Relaxed structures from a DFT study of these cases:
- a parallel bilayer of WSe2 in AbA BcB stacking; under a vertical pressure of 0.5 GPa, sites lettered from the bottom, anions in capitals
- a parallel bilayer of WSe2 midway between AbA BcB and AbA CaC stacking; under a vertical pressure of 0.5 GPa, sites lettered from the bottom, anions in capitals
- a parallel bilayer of WSe2 in AbA AbA stacking; under a vertical pressure of 0.5 GPa, sites lettered from the bottom, anions in capitals
- a parallel bilayer of WSe2 sliding from AbA BcB to AbA CaC stacking; under a vertical pressure of 0.5 GPa, sites lettered from the bottom, anions in capitals
- a parallel bilayer of WSe2 with its upper layer shifted 1/6 of the cell's long diagonal from AbA AbA stacking; under a vertical pressure of 0.5 GPa, sites lettered from the bottom, anions in capitals
- a parallel bilayer of WSe2 with its upper layer shifted 5/12 of the cell's long diagonal from AbA AbA stacking; under a vertical pressure of 0.5 GPa, sites lettered from the bottom, anions in capitals

They can include metastable forms, forms that only their symmetry keeps from distorting, and reference structures, such as a clean host or a free molecule. Many lattices were held, and may come from another functional.

A free-standing sheet (4 Se and 2 W atoms), relaxed in r2SCAN+rVV10 under a vertical pressure of 0.5 GPa:
6
Lattice="2.8606 -1.6516 0 2.8606 1.6516 0 0 0 24" pbc="T T F"
Se 0 0 6.776
W 1.907 0 8.441
Se 0 0 10.108
Se 0 0 13.892
W 1.907 0 15.559
Se 0 0 17.224

A free-standing sheet (4 Se and 2 W atoms), relaxed in r2SCAN+rVV10 with the layers' lateral shift held under a vertical pressure of 0.5 GPa:
6
Lattice="2.8606 -1.6516 0 2.8606 1.6516 0 0 0 24" pbc="T T F"
Se 0.003 0 6.895
W 1.907 0 8.56
Se 5.718 0 10.226
Se 0.957 0 13.774
W 2.86 0 15.44
Se 0.95 0 17.106

A free-standing sheet (4 Se and 2 W atoms), relaxed in r2SCAN+rVV10 under a vertical pressure of 0.5 GPa:
6
Lattice="2.8606 -1.6516 0 2.8606 1.6516 0 0 0 24" pbc="T T F"
Se 0 0 7.06
W 1.907 0 8.725
Se 0 0 10.392
Se 1.907 0 13.608
W 3.814 0 15.274
Se 1.907 0 16.94

A free-standing sheet (4 Se and 2 W atoms), relaxed in r2SCAN+rVV10 with the layers' lateral shift held under a vertical pressure of 0.5 GPa:
6
Lattice="2.8606 -1.6516 0 2.8606 1.6516 0 0 0 24" pbc="T T F"
Se 5.72 0 7.034
W 1.907 0 8.699
Se 0.002 0 10.366
Se 2.382 0 13.634
W 4.291 0 15.3
Se 2.385 0 16.966

A free-standing sheet (4 Se and 2 W atoms), relaxed in r2SCAN+rVV10 with the layers' lateral shift held under a vertical pressure of 0.5 GPa:
6
Lattice="2.8606 -1.6516 0 2.8606 1.6516 0 0 0 24" pbc="T T F"
Se 0 0 7.011
W 1.907 0 8.676
Se 0 0 10.342
Se 2.861 0 13.658
W 4.768 0 15.324
Se 2.86 0 16.989

A free-standing sheet (4 Se and 2 W atoms), relaxed in rev-vdW-DF2 under a vertical pressure of 0.5 GPa:
6
Lattice="2.857 -1.6495 0 2.857 1.6495 0 0 0 24" pbc="T T F"
Se 0 0 6.772
W 1.905 0 8.456
Se 0 0 10.142
Se 0 0 13.858
W 1.905 0 15.544
Se 0 0 17.228

A free-standing sheet (4 Se and 2 W atoms), relaxed in rev-vdW-DF2 with the layers' lateral shift held under a vertical pressure of 0.5 GPa:
6
Lattice="2.857 -1.6495 0 2.857 1.6495 0 0 0 24" pbc="T T F"
Se 0.003 0 6.89
W 1.905 0 8.574
Se 5.71 0 10.261
Se 0.956 0 13.739
W 2.857 0 15.426
Se 0.949 0 17.11

A free-standing sheet (4 Se and 2 W atoms), relaxed in rev-vdW-DF2 under a vertical pressure of 0.5 GPa:
6
Lattice="2.857 -1.6495 0 2.857 1.6495 0 0 0 24" pbc="T T F"
Se 0 0 7.069
W 1.905 0 8.753
Se 0 0 10.44
Se 1.905 0 13.56
W 3.809 0 15.246
Se 1.905 0 16.931

A free-standing sheet (4 Se and 2 W atoms), relaxed in rev-vdW-DF2 with the layers' lateral shift held under a vertical pressure of 0.5 GPa:
6
Lattice="2.857 -1.6495 0 2.857 1.6495 0 0 0 24" pbc="T T F"
Se 5.712 0 7.037
W 1.905 0 8.721
Se 0.002 0 10.408
Se 2.379 0 13.593
W 4.286 0 15.279
Se 2.382 0 16.963

A free-standing sheet (4 Se and 2 W atoms), relaxed in rev-vdW-DF2 with the layers' lateral shift held under a vertical pressure of 0.5 GPa:
6
Lattice="2.857 -1.6495 0 2.857 1.6495 0 0 0 24" pbc="T T F"
Se 0 0 7.012
W 1.905 0 8.697
Se 0 0 10.383
Se 2.857 0 13.617
W 4.762 0 15.303
Se 2.857 0 16.988

A free-standing sheet (4 Se and 2 W atoms), relaxed in optB86b-vdW under a vertical pressure of 0.5 GPa:
6
Lattice="2.855 -1.6483 0 2.855 1.6483 0 0 0 24" pbc="T T F"
Se 0 0 6.768
W 1.903 0 8.453
Se 0 0 10.14
Se 0 0 13.86
W 1.903 0 15.547
Se 0 0 17.232

A free-standing sheet (4 Se and 2 W atoms), relaxed in optB86b-vdW with the layers' lateral shift held under a vertical pressure of 0.5 GPa:
6
Lattice="2.855 -1.6483 0 2.855 1.6483 0 0 0 24" pbc="T T F"
Se 0.003 0 6.885
W 1.904 0 8.57
Se 5.706 0 10.257
Se 0.955 0 13.743
W 2.855 0 15.43
Se 0.949 0 17.115

A free-standing sheet (4 Se and 2 W atoms), relaxed in optB86b-vdW under a vertical pressure of 0.5 GPa:
6
Lattice="2.855 -1.6483 0 2.855 1.6483 0 0 0 24" pbc="T T F"
Se 0 0 7.062
W 1.903 0 8.747
Se 0 0 10.434
Se 1.903 0 13.566
W 3.807 0 15.253
Se 1.903 0 16.938

A free-standing sheet (4 Se and 2 W atoms), relaxed in optB86b-vdW with the layers' lateral shift held under a vertical pressure of 0.5 GPa:
6
Lattice="2.855 -1.6483 0 2.855 1.6483 0 0 0 24" pbc="T T F"
Se 5.708 0 7.03
W 1.903 0 8.715
Se 0.002 0 10.403
Se 2.378 0 13.598
W 4.283 0 15.285
Se 2.38 0 16.97

A free-standing sheet (4 Se and 2 W atoms), relaxed in optB86b-vdW with the layers' lateral shift held under a vertical pressure of 0.5 GPa:
6
Lattice="2.855 -1.6483 0 2.855 1.6483 0 0 0 24" pbc="T T F"
Se 0 0 7.006
W 1.903 0 8.691
Se 0 0 10.378
Se 2.855 0 13.622
W 4.758 0 15.309
Se 2.855 0 16.994

A free-standing sheet (4 Se and 2 W atoms), relaxed in LDA under a vertical pressure of 0.5 GPa:
6
Lattice="2.8167 -1.6262 0 2.8167 1.6262 0 0 0 24" pbc="T T F"
Se 0 0 6.805
W 1.878 0 8.474
Se 0 0 10.144
Se 0 0 13.856
W 1.878 0 15.526
Se 0 0 17.195

A free-standing sheet (4 Se and 2 W atoms), relaxed in LDA with the layers' lateral shift held under a vertical pressure of 0.5 GPa:
6
Lattice="2.8167 -1.6262 0 2.8167 1.6262 0 0 0 24" pbc="T T F"
Se 0.003 0 6.94
W 1.878 0 8.609
Se 5.63 0 10.28
Se 0.942 0 13.72
W 2.817 0 15.391
Se 0.936 0 17.06

A free-standing sheet (4 Se and 2 W atoms), relaxed in LDA under a vertical pressure of 0.5 GPa:
6
Lattice="2.8167 -1.6262 0 2.8167 1.6262 0 0 0 24" pbc="T T F"
Se 0 0 7.152
W 1.878 0 8.82
Se 0 0 10.493
Se 1.878 0 13.508
W 3.756 0 15.179
Se 1.878 0 16.848

A free-standing sheet (4 Se and 2 W atoms), relaxed in LDA with the layers' lateral shift held under a vertical pressure of 0.5 GPa:
6
Lattice="2.8167 -1.6262 0 2.8167 1.6262 0 0 0 24" pbc="T T F"
Se 5.631 0 7.114
W 1.878 0 8.782
Se 0.002 0 10.454
Se 2.346 0 13.546
W 4.225 0 15.217
Se 2.348 0 16.886

A free-standing sheet (4 Se and 2 W atoms), relaxed in LDA with the layers' lateral shift held under a vertical pressure of 0.5 GPa:
6
Lattice="2.8167 -1.6262 0 2.8167 1.6262 0 0 0 24" pbc="T T F"
Se 5.633 0 7.084
W 1.878 0 8.752
Se 0.001 0 10.424
Se 2.817 0 13.576
W 4.695 0 15.248
Se 2.816 0 16.916

A free-standing sheet (4 Se and 2 W atoms), relaxed in r2SCAN+rVV10 with the layers' lateral shift held under a vertical pressure of 0.5 GPa:
6
Lattice="2.8606 -1.6516 0 2.8606 1.6516 0 0 0 24" pbc="T T F"
Se 2.86 1.648 6.961
W 1.907 0 8.626
Se 2.861 -1.648 10.293
Se 2.861 0.409 13.707
W 4.768 0.413 15.374
Se 2.86 0.416 17.039
